Relaxed structures: In0.0625Ga0.9375Sb/In0.125Ga0.875Sb on GaSb(001)

Each layer is strained to the substrate's lattice, and an alloy is one quasirandom cell.

A superlattice of the two layers (42 Ga, 6 In and 48 Sb atoms), relaxed in r2SCAN:
96
Lattice="8.6394 0 0 0 8.6394 0 0 0 37.1176" pbc="T T T"
Ga 0.02 4.346 0.792
In 0.016 8.613 0.78
Ga 4.299 8.613 0.806
Ga 4.301 4.34 0.85
Sb 6.492 4.323 2.329
Sb 2.147 4.348 2.371
Sb 2.238 8.615 2.432
Sb 6.398 8.638 2.391
Ga 2.17 2.177 3.889
Ga 6.466 2.176 3.884
Ga 2.171 6.465 3.941
Ga 6.467 6.465 3.888
Sb 4.319 2.173 5.423
Sb 8.637 2.158 5.405
Sb 4.331 6.468 5.442
Sb 8.627 6.483 5.423
Ga 4.322 0.004 6.949
Ga 8.635 0.004 6.947
Ga 4.322 4.316 6.946
Ga 8.635 4.316 6.942
Sb 2.157 0.001 8.474
Sb 6.481 0.003 8.478
Sb 2.171 4.32 8.455
Sb 6.466 4.318 8.459
Ga 2.175 2.173 9.988
Ga 6.462 2.172 9.987
Ga 2.174 6.468 9.988
Ga 6.462 6.468 9.988
Sb 4.321 2.148 11.537
Sb 8.635 2.242 11.472
Sb 8.637 6.4 11.478
Sb 4.319 6.493 11.542
Ga 4.322 4.317 13.039
Ga 4.322 0.004 13.097
In 8.632 0.005 13.104
Ga 8.634 4.317 13.082
Sb 2.183 4.308 14.577
Sb 6.452 4.319 14.597
Sb 2.249 0.014 14.709
Sb 6.386 0.002 14.729
Ga 2.198 6.439 16.129
Ga 2.198 2.203 16.184
Ga 6.437 2.202 16.189
Ga 6.436 6.439 16.184
Sb 0.001 2.251 17.648
Sb 0.023 6.394 17.605
Sb 4.288 6.451 17.735
Sb 4.315 2.187 17.776
Ga 0.027 4.343 19.245
In 0.025 8.623 19.247
Ga 4.298 4.338 19.309
Ga 4.288 8.62 19.257
Sb 6.497 4.408 20.755
Sb 6.391 8.542 20.817
Sb 2.242 0.002 20.917
Sb 2.148 4.323 20.85
Ga 2.176 2.178 22.415
In 6.476 2.172 22.392
Ga 2.171 6.465 22.413
Ga 6.466 6.459 22.402
Sb 8.637 6.482 23.933
Sb 0.086 2.157 24.01
Sb 4.245 2.169 24.026
Sb 4.321 6.464 23.952
Ga 0.014 4.336 25.497
Ga 4.309 4.333 25.501
Ga 0.013 8.622 25.501
Ga 4.308 8.62 25.503
Sb 6.482 0 27.022
Sb 2.173 4.333 27.023
Sb 6.469 4.32 27.005
Sb 2.159 8.626 27.041
Ga 2.175 2.172 28.546
Ga 6.465 2.172 28.546
Ga 2.175 6.469 28.545
Ga 6.464 6.468 28.544
Sb 0.002 2.239 30.045
Sb 0.013 6.403 30.024
Sb 4.32 2.146 30.106
Sb 4.306 6.491 30.087
Ga 0.025 4.335 31.639
Ga 4.308 4.33 31.598
In 0.023 8.629 31.671
Ga 4.3 8.625 31.655
Sb 6.463 4.398 33.102
Sb 2.193 4.321 33.184
Sb 6.385 8.549 33.24
Sb 2.256 0.005 33.321
Ga 2.214 2.206 34.788
In 6.444 2.2 34.79
Ga 2.201 6.439 34.78
Ga 6.435 6.427 34.777
Sb 8.637 6.386 36.239
Sb 0.099 2.253 36.334
Sb 4.317 6.449 36.376
Sb 4.237 2.181 36.468
